Relaxed crystal structures

Pb2GeS4 (P21/c), relaxed in r2SCAN+rVV10:
{"group": "P2_1/c", "cell": {"a": 7.967, "b": 9.041, "c": 10.877, "beta": 114.25}, "sites": [["Pb", "4e", 0.0387, 0.1768, 0.3406], ["Pb", "4e", 0.4071, 0.0611, 0.1522], ["Ge", "4e", 0.2859, 0.6892, 0.9941], ["S", "4e", 0.0811, 0.632, 0.4422], ["S", "4e", 0.23, 0.5891, 0.7961], ["S", "4e", 0.2481, 0.5157, 0.1259], ["S", "4e", 0.4434, 0.2022, 0.8993]]}

PbS (Cmcm), relaxed in PBEsol:
{"group": "Cmcm", "cell": {"a": 4.1, "b": 11.586, "c": 4.233}, "sites": [["Pb", "4c", 0, 0.3732, 0.25], ["S", "4c", 0, 0.1411, 0.25]]}

Pb3GeS4 (P213), relaxed in r2SCAN+rVV10:
{"group": "P2_13", "cell": {"a": 11.669}, "sites": [["Ge", "4a", 0.9872, 0.9872, 0.9872], ["Ge", "4a", 0.5151, 0.5151, 0.5151], ["Pb", "12b", 0.9851, 0.2405, 0.2303], ["Pb", "12b", 0.9852, 0.2611, 0.7302], ["S", "4a", 0.2181, 0.2181, 0.2181], ["S", "4a", 0.7805, 0.7805, 0.7805], ["S", "12b", 0.1895, 0.9592, 0.9976], ["S", "12b", 0.6878, 0.0379, 0.9941]]}

Pb3GeS4 (P-1), relaxed in r2SCAN:
{"group": "P-1", "cell": {"a": 8.315, "b": 8.313, "c": 5.969, "alpha": 89.52, "beta": 91.12, "gamma": 89.46}, "sites": [["Ge", "2i", 0.1392, 0.1359, 0.7096], ["Pb", "2i", 0.0901, 0.6456, 0.7182], ["Pb", "2i", 0.3898, 0.3721, 0.201], ["Pb", "2i", 0.3771, 0.8742, 0.2214], ["S", "2i", 0.1623, 0.1381, 0.1133], ["S", "2i", 0.1689, 0.6148, 0.1646], ["S", "2i", 0.3274, 0.3527, 0.6495], ["S", "2i", 0.3176, 0.9029, 0.6699]]}

Pb7GeS8 (P213), relaxed in r2SCAN+rVV10:
{"group": "P2_13", "cell": {"a": 11.803}, "sites": [["Pb", "4a", 0.9805, 0.9805, 0.9805], ["Ge", "4a", 0.5069, 0.5069, 0.5069], ["Pb", "12b", 0.9848, 0.2365, 0.2342], ["Pb", "12b", 0.9854, 0.2579, 0.7408], ["S", "4a", 0.2169, 0.2169, 0.2169], ["S", "4a", 0.7829, 0.7829, 0.7829], ["S", "12b", 0.2085, 0.9648, 0.9991], ["S", "12b", 0.6969, 0.0323, 0.9988]]}
